Relaxed surfaces of Si3N4 (P31c)

Miller indices refer to the conventional cell with roughly a = 7.8 Å, c = 5.6 Å. A slab's termination, or an adsorbate's site, needn't be the most stable one. Unless it was free, the lattice is the bulk crystal's, which may come from another functional.

A (20-21) slab (64 N and 48 Si atoms), relaxed in r2SCAN with the first 46 atoms held:
112
Lattice="7.7524 0 0 3.8762 13.0917 0 0 0 25.3567" pbc="T T F"
N 7.752 7.388 10.622
Si 3.563 8.398 10.601
N 3.876 11.68 10.579
N 6.506 3.31 10.938
N 8.78 11.619 10.899
Si 6.181 6.785 11.022
Si 6.435 1.579 11.059
N 3.876 3.828 11.103
Si 5.506 11.385 11.079
N 8.912 4.853 11.27
N 6.33 12.894 11.331
Si 9.103 6.589 11.351
N 5.036 8.021 11.445
Si 1.63 1.3 11.524
Si 10.312 11.107 11.544
N 10.422 9.398 11.705
N 4.904 1.254 11.815
Si 7.973 12.809 11.896
N 7.752 1 12.02
Si 7.439 4.288 12.002
Si 4.097 2.695 12.391
N 6.545 5.734 12.36
N 5.565 10.589 12.624
N 2.454 2.238 12.733
Si 5.227 8.915 12.936
N 9.442 7.108 12.973
N 10.382 11.822 13.126
Si 10.057 8.719 13.265
Si 7.439 0.131 13.483
N 7.752 3.412 13.461
N 7.752 12.212 13.504
N 4.904 3.352 13.781
N 6.506 8.135 13.82
Si 6.435 6.403 13.941
Si 6.181 11.61 13.904
Si 1.63 3.118 13.96
N 3.876 8.652 13.985
N 2.454 4.627 14.213
N 8.912 9.677 14.151
Si 9.103 11.413 14.233
N 5.036 12.845 14.327
Si 6.435 2.84 14.426
Si 9.383 6.125 14.406
N 6.545 1.131 14.587
N 4.904 6.078 14.697
Si 4.097 4.542 14.777
N 5.626 1.044 6.842
N 5.462 10.641 7.224
N 2.742 2.029 7.414
N 3.92 6.622 7.571
Si 9.114 12.816 7.655
Si 6.038 12.033 7.824
N 7.781 2.733 7.876
Si 6.28 2.068 8.004
Si 3.506 3.328 7.985
N 8.864 6.869 7.969
N 10.323 11.632 8.112
N 7.698 12.132 8.235
N 1.134 0.101 8.442
Si 1.362 1.881 8.372
Si 5.31 6.687 8.35
N 6.306 8.064 8.427
N 5.102 3.283 8.523
Si 2.553 6.282 8.524
Si 5.498 9.59 8.5
Si 10.262 9.991 8.454
N 2.657 4.543 8.833
Si 8.001 7.856 8.931
N 8.726 9.534 8.916
N 3.86 9.25 9.096
Si 11.325 12.636 9.16
N 6.436 0.888 9.479
Si 7.927 10.943 9.534
N 5.628 5.761 9.755
N 6.301 10.5 9.85
Si 5.236 4.101 10.046
N 1.679 2.279 10.117
N 2.675 6.979 10.276
Si 2.28 3.892 10.381
Si 7.388 9.169 14.84
N 7.749 5.865 14.927
Si 4.11 7.504 15.233
N 6.521 10.576 15.251
N 1.734 2.324 15.506
N 2.464 7.103 15.627
Si 1.388 0.685 15.774
N 9.497 11.89 15.878
N 6.538 3.554 16.012
Si 6.213 0.404 16.115
N 7.704 8.307 16.348
N 3.853 3.98 16.404
Si 7.539 4.974 16.503
Si 9.363 8.22 16.502
N 6.547 12.962 16.643
N 4.921 8.179 16.654
Si 5.168 3.093 16.84
N 7.794 0.415 16.856
Si 2.23 3.371 16.944
Si 6.565 11.239 16.877
N 5.104 1.397 17.048
Si 6.406 7.386 17
N 8.972 4.619 17.175
N 10.212 9.432 17.253
Si 3.487 1.057 17.495
N 6.47 5.877 17.485
Si 9.291 11.033 17.518
Si 4.153 9.406 17.575
N 4.944 10.924 17.553
N 7.731 10.732 17.888
Si 3.868 12.193 17.885
N 2.734 2.298 18.166
N 10.232 11.871 18.613

A (30-31) slab (80 N and 60 Si atoms), relaxed in r2SCAN with the first 52 atoms held:
140
Lattice="7.7524 0 0 3.8762 18.1463 0 0 0 24.1977" pbc="T T F"
N 1.689 7.264 10.345
N 7.752 1.082 10.374
Si 2.304 8.901 10.377
Si 10.312 16.206 10.378
Si 4.097 2.814 10.471
Si 6.181 11.856 10.549
Si 7.973 17.943 10.455
N 5.036 13.143 10.771
N 10.422 14.544 10.808
N 2.454 2.418 10.881
Si 9.103 11.715 10.905
N 6.506 8.412 11.018
N 3.876 8.949 11.098
N 8.912 9.987 11.1
N 7.752 3.693 11.414
Si 6.435 6.721 11.412
N 5.565 15.867 11.526
N 4.904 3.684 11.739
N 10.382 17.163 11.826
Si 1.63 6.521 11.916
Si 7.439 9.546 11.913
Si 7.439 0.456 11.956
Si 1.63 3.482 11.953
N 2.454 5.011 11.963
N 6.545 11.031 12.036
Si 5.227 14.263 12.1
N 7.752 17.609 12.138
N 4.904 6.521 12.211
N 9.442 12.485 12.424
Si 6.435 3.281 12.457
Si 4.097 5.017 12.534
N 7.752 6.303 12.453
Si 10.057 14.121 12.456
Si 4.097 8.035 12.55
Si 6.181 17.077 12.628
N 1.16 0.218 12.85
N 6.545 1.619 12.887
N 2.454 7.639 12.96
Si 9.103 16.936 12.984
N 6.506 13.633 13.097
N 3.876 14.17 13.177
N 8.912 15.208 13.179
N 7.752 8.914 13.493
Si 6.435 11.942 13.491
N 1.689 2.941 13.605
N 4.904 8.905 13.819
N 6.506 4.238 13.906
Si 7.439 5.677 14.035
Si 9.383 8.702 14.032
N 2.454 10.232 14.043
Si 9.383 11.742 13.995
Si 7.439 14.767 13.992
N 10.422 16.045 6.758
N 3.912 11.124 7.146
N 5.607 5.512 7.34
N 8.845 11.368 7.515
Si 10.294 14.607 7.488
Si 5.444 14.193 7.584
N 2.722 6.568 7.71
N 6.453 0.616 7.843
N 6.306 12.674 7.771
Si 10.835 17.252 7.799
Si 5.296 11.302 7.919
N 8.731 14.162 8.021
N 7.78 7.329 8.096
Si 3.509 7.916 8.103
Si 2.55 10.899 8.137
N 1.603 2.081 8.284
Si 5.26 4.255 8.278
Si 7.989 12.497 8.29
N 3.834 13.886 8.283
Si 6.272 6.673 8.35
Si 2.156 3.56 8.65
N 5.102 7.982 8.644
Si 9.116 6.543 8.716
N 2.677 9.269 8.739
N 6.263 15.334 8.761
Si 7.914 15.386 8.8
N 6.43 3.241 9.005
N 3.826 3.74 8.982
N 1.125 4.813 9.06
Si 6.446 1.513 9.244
N 3.819 16.593 9.292
N 5.625 10.642 9.462
N 8.74 16.537 9.692
Si 1.599 1.32 9.756
N 2.658 11.866 9.784
Si 7.418 4.372 9.864
Si 3.536 13.287 9.899
Si 5.444 16.45 9.851
N 6.321 17.922 9.877
N 6.471 5.813 9.964
Si 5.238 9.033 10.013
N 4.903 1.282 10.126
N 7.746 12.431 10.056
Si 1.369 1.37 14.148
N 6.533 16.232 14.128
N 3.869 4.68 14.225
N 4.894 11.729 14.301
Si 6.156 1.207 14.51
Si 6.473 8.503 14.538
N 9.495 17.674 14.533
Si 4.119 10.199 14.631
N 7.75 11.58 14.568
Si 4.113 13.209 14.576
Si 2.294 4.178 14.828
N 8.896 5.466 14.945
N 2.672 0.699 15.107
N 6.829 6.926 15.07
N 10.229 12.879 15.057
N 7.764 1.264 15.239
Si 5.251 4.119 15.151
N 5.074 2.298 15.254
N 7.735 14.182 15.61
Si 6.605 17.206 15.597
Si 3.493 2.048 15.732
N 9.394 8.156 15.686
Si 9.388 14.115 15.763
N 6.433 9.531 15.945
N 4.927 14.134 15.873
Si 8.441 6.724 16.069
N 2.569 3.269 16.213
N 10.235 15.456 16.247
Si 4.15 15.576 16.218
N 3.829 9.838 16.348
Si 7.434 10.932 16.262
N 4.963 17.002 16.347
Si 9.281 17.126 16.272
Si 6.414 13.424 16.392
Si 7.733 0.185 16.489
Si 2.144 9.557 16.5
N 5.586 4.803 16.605
N 7.738 16.799 16.689
Si 5.152 8.912 16.901
N 8.919 10.722 16.991
Si 6.179 6.262 17.078
N 6.436 12.021 17.117
N 10.253 18.024 17.276
N 5.057 7.455 17.538
N 7.784 6.476 17.553

A (2-1-11) slab (64 N and 48 Si atoms), relaxed in r2SCAN with the first 42 atoms held:
112
Lattice="9.5749 0 0 0.1597 9.5736 0 0 0 26.9536" pbc="T T F"
Si 2.081 3.621 11.25
Si 2.026 6.583 11.187
N 5.416 4.897 11.646
N 8.018 2.144 11.755
N 8.269 4.993 11.848
Si 6.813 5.928 11.853
Si 6.616 1.143 11.972
N 8.598 8.488 11.972
Si 3.655 1.208 12.076
N 5.158 2.076 12.149
N 2.194 5.122 12.117
Si 0.592 9.186 12.08
N 1.848 7.988 12.191
N 2.333 2.294 12.332
Si 8.265 3.537 12.782
Si 5.304 3.642 12.845
N 6.636 6.955 13.242
N 3.767 0.03 13.35
N 6.62 0.233 13.443
Si 7.69 8.335 13.448
N 0.545 0.504 13.567
Si 2.902 8.217 13.568
Si 1.269 2.06 13.676
N 6.807 3.73 13.712
Si 2.918 5.256 13.671
N 3.811 6.744 13.745
N 0.092 3.337 13.786
N 3.982 3.916 13.927
Si 5.164 0.253 14.378
Si 5.379 6.864 14.441
N 8.714 8.141 14.837
N 1.741 5.387 14.946
N 1.992 8.237 15.039
Si 0.536 9.172 15.043
N 2.162 2.158 15.163
Si 0.339 4.387 15.163
Si 3.73 2.856 15.271
Si 6.953 4.451 15.267
N 8.456 5.32 15.34
N 5.492 8.365 15.307
N 4.987 1.658 15.382
N 5.631 5.538 15.523
N 6.949 3.184 6.949
N 0.201 0.447 6.969
N 0.286 3.363 7.05
N 3.63 3.628 7.151
Si 0.932 1.878 7.327
N 3.398 6.56 7.296
N 6.807 0.269 7.366
N 6.955 6.932 7.441
Si 4.145 5.134 7.5
Si 6.241 1.899 7.625
Si 6.194 8.336 7.581
Si 8.362 3.422 7.833
Si 8.469 0.384 7.968
N 2.184 1.678 8.484
Si 3.532 2.776 8.578
N 4.83 8.578 8.566
N 4.979 1.786 8.723
Si 3.492 7.446 8.693
N 5.306 5.147 8.822
Si 6.845 5.914 8.769
N 8.371 1.881 8.93
N 8.168 4.78 8.937
N 2.03 8.42 8.97
Si 0.545 7.699 9.138
N 8.722 8.595 9.111
Si 4.926 0.325 9.635
Si 2.02 0.438 9.653
N 3.338 3.702 10.083
N 0.618 6.359 10.151
N 3.467 6.571 10.235
Si 9.136 4.95 10.337
Si 4.389 5.086 10.263
Si 9.156 2.018 10.444
N 6.978 6.804 10.358
Si 7.656 8.356 10.491
N 6.347 0.081 10.614
N 3.488 0.46 10.562
N 0.5 3.499 10.562
N 0.665 0.663 10.719
Si 1.988 6.768 15.893
Si 8.601 6.881 16.027
N 0.143 0.675 16.342
Si 1.157 2.044 16.579
N 7.023 3.307 16.557
N 0.324 3.542 16.666
Si 6.105 1.89 16.77
N 3.823 3.707 16.798
Si 4.52 5.261 16.824
N 3.383 6.53 16.803
Si 6.31 8.584 16.845
N 0.556 6.96 16.911
N 7.048 0.437 17.025
N 7.36 7.27 17.191
Si 8.431 3.526 17.722
Si 8.67 0.733 17.764
N 2.191 1.622 17.912
Si 3.543 2.709 18.214
Si 6.878 5.962 18.19
Si 4.003 7.306 18.179
N 5.11 8.632 18.151
N 5.088 1.873 18.251
Si 0.953 7.818 18.271
N 5.163 5.919 18.354
N 8.065 4.962 18.534
N 8.62 2.132 18.582
N 2.531 8.009 18.794
N 0.359 9.272 18.834
Si 1.99 0.261 19.037
Si 4.576 0.466 19.012
N 3.314 0.643 20.028

A (2-1-12) slab (80 N and 60 Si atoms), relaxed in r2SCAN with the first 48 atoms held:
140
Lattice="9.5749 0 0 0 13.4275 0 0 0 25.1379" pbc="T T F"
N 4.705 0.306 10.642
N 9.493 6.408 10.642
N 9.386 2.62 10.72
N 4.598 4.094 10.72
Si 4.153 7.293 10.908
Si 8.941 12.848 10.908
N 4.17 9.028 11.031
N 8.957 11.113 11.031
Si 6.258 0.551 11.41
Si 1.47 6.163 11.41
Si 3.401 1.122 11.453
N 6.62 2.238 11.533
N 1.832 4.476 11.533
Si 8.189 5.592 11.453
Si 7.376 8.415 12.042
Si 2.588 11.726 12.042
Si 5.343 3.273 12.073
Si 0.556 3.441 12.073
N 2.333 0 12.223
N 7.12 6.714 12.223
N 4.323 6.737 12.545
N 9.11 13.405 12.545
N 4.18 2.113 12.648
N 8.968 4.6 12.648
Si 4.571 9.604 12.633
Si 9.358 10.537 12.633
N 8.936 8.85 12.671
N 4.148 11.291 12.671
N 1.567 7.02 12.917
N 6.354 13.122 12.917
N 6.247 9.334 12.995
N 1.46 10.808 12.995
Si 1.015 0.58 13.183
Si 5.802 6.134 13.183
N 1.031 2.314 13.306
N 5.819 4.4 13.306
Si 3.119 7.264 13.685
Si 0.263 7.836 13.728
Si 5.05 12.306 13.728
Si 7.907 12.877 13.685
N 3.482 8.952 13.808
N 8.269 11.19 13.808
Si 4.238 1.702 14.317
Si 9.025 5.012 14.317
Si 2.205 9.987 14.348
Si 6.992 10.155 14.348
N 3.982 0 14.498
N 8.769 6.714 14.498
N 3.521 2.286 6.898
N 8.309 4.428 6.898
Si 2.534 0.982 7.372
Si 7.322 5.732 7.372
N 3.801 6.866 7.458
N 8.588 13.276 7.458
Si 2.421 3.222 7.73
Si 7.209 3.491 7.73
Si 4.187 8.391 7.774
Si 8.974 11.75 7.774
N 1.148 7.319 8.046
N 5.708 9.101 8.033
N 0.92 11.041 8.033
N 5.936 12.822 8.046
N 1.228 2.007 8.066
N 6.015 4.707 8.066
N 7.803 7.029 8.399
Si 1.323 9.163 8.379
Si 6.11 10.978 8.379
N 3.015 13.112 8.399
Si 7.348 0.35 8.5
Si 2.56 6.364 8.5
N 3.013 9.401 8.477
N 7.801 10.74 8.477
N 7.311 2.14 8.711
N 2.524 4.573 8.711
Si 9.383 7.276 9.156
Si 6.51 7.944 9.153
Si 1.722 12.197 9.153
Si 4.596 12.865 9.156
N 0.102 8.944 9.495
N 4.89 11.197 9.495
Si 0.952 1.683 9.753
Si 5.74 5.03 9.753
N 5.453 6.765 9.875
Si 8.428 9.98 9.906
Si 3.64 10.161 9.906
N 0.666 13.377 9.875
N 7.478 0.011 10.247
N 2.691 6.702 10.247
N 2.518 2.166 10.383
Si 7.705 2.831 10.379
Si 2.917 3.882 10.379
N 7.305 4.547 10.383
N 7.216 8.884 10.393
N 2.428 11.257 10.393
N 1.2 0.081 14.82
N 5.988 6.633 14.82
N 5.8 2.077 14.948
N 1.013 4.637 14.948
N 1.074 8.827 14.944
N 5.861 11.315 14.944
Si 1.421 2.926 14.958
Si 6.208 3.788 14.958
N 8.005 0.295 15.16
N 3.097 2.637 15.204
N 7.884 4.077 15.204
N 3.218 6.419 15.16
Si 7.422 7.279 15.433
N 7.442 8.981 15.419
N 2.655 11.161 15.419
Si 2.634 12.863 15.433
Si 9.533 0.53 16.011
Si 4.746 6.184 16.011
Si 6.767 1.125 16.098
N 0.335 2.236 16.135
N 5.122 4.478 16.135
Si 1.979 5.588 16.098
Si 8.58 3.299 16.697
Si 3.792 3.415 16.697
Si 1.218 8.606 16.687
Si 6.005 11.536 16.687
N 1.045 6.9 16.959
Si 7.971 9.13 17.018
Si 3.184 11.011 17.018
N 5.832 13.242 16.959
N 7.508 2.111 17.205
N 2.72 4.603 17.205
N 4.902 7.386 17.209
N 7.893 7.376 17.172
N 0.114 12.756 17.209
N 3.105 12.766 17.172
Si 4.267 8.833 17.347
Si 9.055 11.309 17.347
Si 4.345 0.497 17.44
Si 9.133 6.217 17.44
N 2.633 9.345 17.368
N 0.002 9.649 17.382
N 4.79 10.492 17.382
N 7.421 10.797 17.368
N 4.187 2.066 17.637
N 8.974 4.648 17.637

A (11-20) slab (48 N and 36 Si atoms), relaxed in r2SCAN+rVV10 with the first 36 atoms held:
84
Lattice="5.6133 0 0 0 13.4118 0 0 0 25.3349" pbc="T T F"
Si 1.165 1.7 10.418
Si 3.972 11.712 10.418
N 1.161 0 10.732
N 3.968 0 10.732
N 3.127 4.471 10.732
N 0.321 8.941 10.732
Si 2.809 6.156 10.953
Si 0.002 7.256 10.953
N 1.277 6.399 11.758
N 4.084 7.012 11.758
N 1.277 2.617 11.889
N 4.084 10.794 11.889
Si 2.809 3.436 12.081
Si 0.002 9.975 12.081
Si 3.972 0.578 12.36
N 4.084 2.311 12.42
N 1.277 11.101 12.42
Si 1.165 12.833 12.36
Si 0.002 2.887 13.033
Si 2.809 10.525 13.033
N 5.394 0.02 13.184
N 2.587 13.392 13.184
Si 1.165 5.585 13.288
Si 3.972 7.827 13.288
N 2.587 4.592 13.36
N 5.394 4.573 13.394
N 2.587 8.839 13.394
N 5.394 8.819 13.36
Si 3.972 5.006 14.29
Si 1.165 8.406 14.29
N 0.321 2.235 14.603
N 1.161 6.706 14.603
N 3.968 6.706 14.603
N 3.127 11.176 14.603
Si 0.002 0.55 14.824
Si 2.809 12.862 14.824
N 0.395 2.269 6.722
N 3.202 11.143 6.722
Si 0.159 0.886 7.539
Si 2.966 12.526 7.539
N 4.154 0.281 7.922
Si 5.554 3.308 7.94
Si 2.747 10.104 7.94
N 1.347 13.131 7.922
N 4.159 4.195 8.054
N 1.353 9.217 8.054
N 1.313 4.367 8.483
N 4.119 9.045 8.483
Si 1.088 5.959 8.738
Si 3.894 7.453 8.738
Si 2.942 3.81 9.08
Si 0.135 9.601 9.08
N 5.478 1.987 9.328
N 2.509 6.717 9.306
N 5.315 6.695 9.306
N 2.671 11.425 9.328
Si 3.962 1.125 9.424
Si 1.155 12.287 9.424
N 2.618 2.155 9.57
N 5.424 11.257 9.57
N 4.038 0.409 15.624
N 1.232 13.003 15.624
N 4.03 4.054 15.716
N 1.224 9.358 15.716
Si 5.551 3.28 15.93
Si 2.744 10.132 15.93
N 1.069 4.496 16.324
Si 1.184 6.254 16.309
Si 3.99 7.158 16.309
N 3.876 8.916 16.324
Si 2.7 4.19 16.78
Si 5.507 9.222 16.78
N 2.792 6.087 17.008
N 5.598 7.324 17.008
Si 3.995 1.19 17.27
N 5.437 2.197 17.267
N 2.631 11.215 17.267
Si 1.188 12.221 17.27
N 2.668 2.474 17.475
N 5.475 10.938 17.475
Si 1.272 1.522 17.82
Si 4.078 11.89 17.82
N 1.332 0.022 18.381
N 4.138 13.39 18.381

A (10-10) slab (32 N and 24 Si atoms), relaxed in r2SCAN+rVV10:
56
Lattice="5.6133 0 0 0 7.7433 0 0 0 26.9651" pbc="T T F"
N 4.129 6.529 7.346
Si 2.888 5.53 7.596
N 1.341 5.902 7.916
N 2.707 1.287 8.129
N 5.257 1.359 8.061
N 3.298 3.942 8.077
Si 3.969 2.437 8.235
Si 3.992 0.083 8.316
Si 1.161 1.337 8.916
Si 1.084 6.121 9.523
Si 2.625 3.773 9.726
N 1.179 2.871 9.811
N 1.096 0.029 10.084
N 3.937 7.67 10.106
N 4.019 2.775 10.246
N 5.3 5.303 10.188
N 2.447 5.3 10.383
Si 5.534 3.679 10.675
Si 3.903 6.113 10.784
Si 3.915 1.235 11.195
Si 1.1 0.326 11.779
N 2.536 1.225 12.221
N 5.322 1.263 12.202
N 0.166 3.888 12.36
N 4.02 6.102 12.512
N 1.193 6.613 12.75
Si 5.538 5.47 13.049
Si 5.514 2.527 13.38
Si 2.707 6.399 13.585
Si 2.731 1.598 13.916
N 3.999 2.741 14.215
N 1.213 2.231 14.453
N 2.972 0.016 14.605
N 5.343 5.096 14.744
N 2.516 5.135 14.763
Si 3.907 4.198 15.186
Si 1.108 5.107 15.77
Si 1.097 2.241 16.182
Si 2.727 7.551 16.29
N 5.253 1.428 16.582
N 1.213 6.646 16.719
N 2.493 1.432 16.778
N 1.131 3.798 16.859
N 3.903 3.901 16.881
N 3.985 6.743 17.154
Si 5.431 7.644 17.24
Si 3.891 2.249 17.442
Si 3.968 5.209 18.049
Si 1.185 3.954 18.649
Si 1.162 6.308 18.73
N 5.514 5.159 18.836
N 0.491 0.07 18.888
N 2.45 5.231 18.904
N 4.147 2.031 19.05
Si 0.081 1.658 19.369
N 1.322 2.657 19.619

A (0001) slab (32 N and 24 Si atoms), relaxed in r2SCAN+rVV10 with the first 28 atoms held:
56
Lattice="7.7433 0 0 -3.8716 6.7059 0 0 0 23.6368" pbc="T T F"
N -1.209 2.133 9.667
N 2.629 4.592 9.667
N -1.42 6.686 9.667
Si 1.349 3.436 9.888
Si -1.57 3.819 9.888
Si 0.221 6.156 9.888
N 0 4.471 10.207
N 0 0 11.047
Si 1.629 0.578 11.051
Si 6.428 1.121 11.051
Si 3.558 5.006 11.051
N 4.898 0.307 11.163
N 1.688 2.311 11.163
N 5.029 4.089 11.163
N 2.452 0.02 12.473
N 6.5 2.114 12.473
N 2.663 4.573 12.473
Si 4.093 0.55 12.695
Si 2.301 2.887 12.695
Si 5.221 3.27 12.695
N 3.872 2.235 13.013
N 0 0 13.854
Si -0.314 1.7 13.858
Si 2.556 5.585 13.858
Si -2.243 6.128 13.858
N 1.157 2.617 13.97
N -2.184 4.395 13.97
N 1.026 6.399 13.97
N -1.143 2.179 6.817
N 2.556 4.626 6.817
N -1.413 6.606 6.817
N 3.872 2.235 7.182
Si 3.842 0.53 7.333
Si 2.41 3.114 7.333
Si 5.363 3.062 7.333
N 0 0 8.199
Si -0.299 1.69 8.169
Si 2.558 5.602 8.169
Si -2.259 6.12 8.169
N 1.226 2.538 8.394
N -2.286 4.375 8.394
N 1.06 6.498 8.394
N -1.196 2.098 15.31
N 2.653 4.621 15.31
N -1.457 6.693 15.31
Si 1.365 3.44 15.555
Si -1.575 3.804 15.555
Si 0.21 6.168 15.555
N 0 4.471 15.754
Si 1.481 0.847 16.424
Si 6.269 0.859 16.424
Si 3.865 4.999 16.424
N 0 0 16.809
N 4.858 0.223 16.818
N 1.636 2.387 16.818
N 5.121 4.096 16.818

A (10-10) slab (32 N and 24 Si atoms), relaxed in r2SCAN+rVV10 with the first 20 atoms held:
56
Lattice="5.6133 0 0 0 7.7433 0 0 0 26.5887" pbc="T T F"
Si 2.809 6.394 10.875
Si 2.809 1.57 11.258
N 4.084 2.715 11.527
N 1.277 2.184 11.834
N 3.127 0 11.909
N 2.587 5.115 12.031
N 5.394 5.081 12.011
Si 3.972 4.185 12.445
Si 1.165 5.187 13.023
Si 1.165 2.243 13.566
Si 2.809 7.522 13.594
N 1.277 6.717 13.838
N 2.587 1.42 14.125
N 1.161 3.872 14.144
N 3.968 3.872 14.144
N 5.394 1.42 14.164
N 4.084 6.717 14.451
Si 3.972 2.243 14.723
Si 0.002 7.522 14.694
Si 3.972 5.187 15.266
N 1.208 2.84 7.134
N 2.67 5.255 7.306
Si 1.222 6.126 7.321
Si 2.619 3.548 7.352
N 5.411 5.265 7.416
N 3.985 7.729 7.427
N 1.221 0.001 7.455
N 4.056 2.836 7.77
Si 5.609 3.599 7.957
Si 4.022 6.162 7.974
Si 3.989 1.247 8.527
Si 1.181 0.365 9.107
N 2.603 1.232 9.582
N 5.392 1.242 9.568
N 0.305 3.875 9.665
N 4.062 5.994 9.735
N 1.274 6.583 10.051
Si 5.603 5.437 10.324
Si 5.612 2.523 10.695
Si 1.215 4.188 15.825
N 5.423 5.091 16.245
N 2.592 5.122 16.284
N 0.306 0.015 16.359
N 4.092 2.191 16.511
N 1.333 2.722 16.752
Si 0.062 1.621 16.965
Si 0.072 6.359 17.35
Si 2.814 2.673 17.712
Si 2.807 5.38 18.034
N 4.158 6.507 18.229
N 1.388 6.365 18.476
Si 4.063 0.35 18.635
N 5.541 1.114 18.702
N 2.65 1.168 18.722
N 3.068 3.927 18.731
Si 1.321 0.198 19.232

A (0001) slab (48 N and 36 Si atoms), relaxed in r2SCAN+rVV10 with the first 41 atoms held:
84
Lattice="7.7433 0 0 -3.8716 6.7059 0 0 0 29.2501" pbc="T T F"
N 0 0 11.047
Si 1.629 0.578 11.051
Si 6.428 1.121 11.051
Si 3.558 5.006 11.051
N 4.898 0.307 11.163
N 1.688 2.311 11.163
N 5.029 4.089 11.163
N 2.452 0.02 12.473
N 6.5 2.114 12.473
N 2.663 4.573 12.473
Si 4.093 0.55 12.695
Si 2.301 2.887 12.695
Si 5.221 3.27 12.695
N 3.872 2.235 13.013
N 0 0 13.854
Si -0.314 1.7 13.858
Si 2.556 5.585 13.858
Si -2.243 6.128 13.858
N 1.157 2.617 13.97
N -2.184 4.395 13.97
N 1.026 6.399 13.97
N -1.209 2.133 15.28
N 2.629 4.592 15.28
N -1.42 6.686 15.28
Si 1.349 3.436 15.502
Si -1.57 3.819 15.502
Si 0.221 6.156 15.502
N 0 4.471 15.82
N 0 0 16.66
Si 1.629 0.578 16.664
Si 6.428 1.121 16.664
Si 3.558 5.006 16.664
N 4.898 0.307 16.777
N 1.688 2.311 16.777
N 5.029 4.089 16.777
N 2.452 0.02 18.087
N 6.5 2.114 18.087
N 2.663 4.573 18.087
Si 4.093 0.55 18.308
Si 2.301 2.887 18.308
Si 5.221 3.27 18.308
N -1.131 2.185 6.816
N 2.545 4.634 6.816
N -1.414 6.593 6.816
N 3.872 2.235 7.176
Si 3.832 0.53 7.337
Si 2.414 3.123 7.337
Si 5.369 3.054 7.337
N 0 0 8.19
Si -0.28 1.693 8.162
Si 2.546 5.617 8.162
Si -2.265 6.102 8.162
N 1.241 2.54 8.405
N -2.292 4.361 8.405
N 1.052 6.51 8.405
N -1.184 2.131 9.659
N 2.619 4.615 9.659
N -1.434 6.666 9.659
Si 1.356 3.445 9.904
Si -1.566 3.809 9.904
Si 0.21 6.158 9.904
N 0 4.471 10.182
N 3.872 2.235 18.619
N 0 0 19.499
Si -0.28 1.727 19.454
Si 2.516 5.6 19.454
Si -2.236 6.085 19.454
N 1.169 2.65 19.581
N -2.161 4.369 19.581
N 0.992 6.393 19.581
N -1.177 2.098 20.914
N 2.643 4.637 20.914
N -1.466 6.676 20.914
Si 1.371 3.451 21.178
Si -1.569 3.793 21.178
Si 0.198 6.168 21.178
N 0 4.471 21.386
Si 1.477 0.841 22.023
Si 6.276 0.858 22.023
Si 3.862 5.006 22.023
N 0 0 22.429
N 4.858 0.24 22.419
N 1.651 2.379 22.419
N 5.106 4.087 22.419
